Relaxed structures: Pa-3 PtAs2(100) on Fm-3m CaSe(100)

1 cell of PtAs2(100) on 2 of CaSe(100), with [001] along [001]; the film is strained by −1.3% and −1.3% in the plane and +0.8% along its normal. The learned potential PET-MAD placed the film on the substrate, for up to three pairs of terminations. DFT then relaxed up to 6 Å on each side of the interface, with the rest of the substrate held and the rest of the film rigid, and the same atoms of each slab alone.

The interface (32 As, 14 Ca, 16 Pt and 14 Se atoms), relaxed in r2SCAN+rVV10:
76
Lattice="4.1864 4.1864 0 -4.1864 4.1864 0 0 0 57.6" pbc="T T F"
Se -2.093 2.092 7.292
Se -2.093 6.279 7.292
Ca -4.186 4.185 7.404
Ca 0.001 4.185 7.404
Ca -2.093 2.093 10.258
Ca 2.094 2.093 10.258
Se -0.002 4.186 10.299
Se 4.185 4.186 10.299
Ca 0 0 13.237
Se -2.093 2.093 13.237
Se 2.093 2.093 13.237
Ca 0 4.186 13.237
Se 0 0 16.197
Ca -2.093 2.093 16.197
Ca 2.093 2.093 16.197
Se 0 4.186 16.197
Ca 0 0 19.157
Se -2.093 2.093 19.157
Se 2.093 2.093 19.157
Ca 0 4.186 19.157
Se 0.007 0.02 22.084
Ca -2.085 2.112 22.13
Se 0.021 4.191 22.084
Ca -2.073 6.287 22.129
Ca -4.142 4.226 24.982
Ca 0.042 4.227 24.983
Se -2.082 2.163 25.138
Se -2.02 6.288 25.135
As -0.394 0.596 27.834
As 0.606 3.782 27.833
Pt 1.637 1.686 28.624
Pt 1.697 5.812 28.623
As -1.385 3.762 29.163
As -0.413 6.977 29.163
As 0.654 1.608 30.812
As 1.619 4.829 30.811
Pt -0.469 3.719 31.5
Pt -0.457 7.893 31.5
As -2.554 2.593 32.216
As -1.582 5.808 32.217
As -0.462 0.493 33.811
As 0.505 3.717 33.81
Pt -2.552 5.805 34.526
Pt 1.633 5.805 34.525
As -1.425 3.705 35.239
As -0.456 6.933 35.237
As 0.667 1.614 36.833
As 1.633 4.838 36.834
Pt -0.462 3.712 37.549
Pt -0.463 7.898 37.547
As -2.558 2.584 38.26
As -1.59 5.812 38.262
As -0.462 0.493 39.858
As 0.505 3.717 39.856
Pt -2.552 5.805 40.572
Pt 1.633 5.805 40.571
As -1.425 3.705 41.285
As -0.456 6.933 41.284
As 0.667 1.614 42.879
As 1.633 4.838 42.88
Pt -0.462 3.712 43.595
Pt -0.463 7.898 43.593
As -2.558 2.584 44.306
As -1.59 5.812 44.308
As -0.469 0.507 45.905
As 0.514 3.708 45.906
Pt -2.568 5.802 46.612
Pt 1.623 5.795 46.612
As -1.444 3.703 47.288
As -0.474 6.923 47.288
As 0.678 1.635 49.011
As 1.642 4.86 49.012
Pt -0.501 3.759 49.501
Pt -0.424 7.864 49.504
As -2.529 2.695 50.328
As -1.485 5.837 50.325

The strained slab of Pa-3 PtAs2(100) alone (32 As and 16 Pt atoms), relaxed in r2SCAN+rVV10:
48
Lattice="4.1864 4.1864 0 -4.1864 4.1864 0 0 0 35.84" pbc="T T F"
As -0.279 0.738 6.64
As 0.753 3.892 6.64
Pt 1.731 1.787 7.51
Pt 1.803 5.902 7.509
As -1.268 3.848 7.986
As -0.323 7.089 7.986
As 0.696 1.65 9.671
As 1.665 4.867 9.67
Pt -0.419 3.765 10.36
Pt -0.407 7.938 10.361
As -2.505 2.636 11.074
As -1.535 5.852 11.075
As -0.413 0.538 12.673
As 0.554 3.763 12.672
Pt 1.682 5.85 13.386
Pt -2.503 5.85 13.387
As -1.376 3.751 14.1
As -0.407 6.979 14.098
As 0.716 1.659 15.694
As 1.683 4.883 15.695
Pt -0.413 3.757 16.41
Pt -0.414 7.944 16.408
As -2.509 2.63 17.121
As -1.541 5.857 17.123
As -0.413 0.538 18.719
As 0.554 3.763 18.718
Pt 1.682 5.85 19.433
Pt -2.503 5.85 19.433
As -1.376 3.751 20.146
As -0.407 6.979 20.145
As 0.716 1.659 21.74
As 1.683 4.883 21.741
Pt -0.413 3.757 22.456
Pt -0.414 7.944 22.454
As -2.509 2.63 23.167
As -1.541 5.857 23.17
As -0.42 0.552 24.766
As 0.563 3.753 24.767
Pt -2.519 5.848 25.473
Pt 1.673 5.84 25.474
As -1.394 3.748 26.149
As -0.425 6.969 26.15
As 0.727 1.681 27.872
As 1.692 4.905 27.873
Pt -0.452 3.805 28.363
Pt -0.375 7.91 28.365
As -2.48 2.74 29.189
As -1.436 5.882 29.186
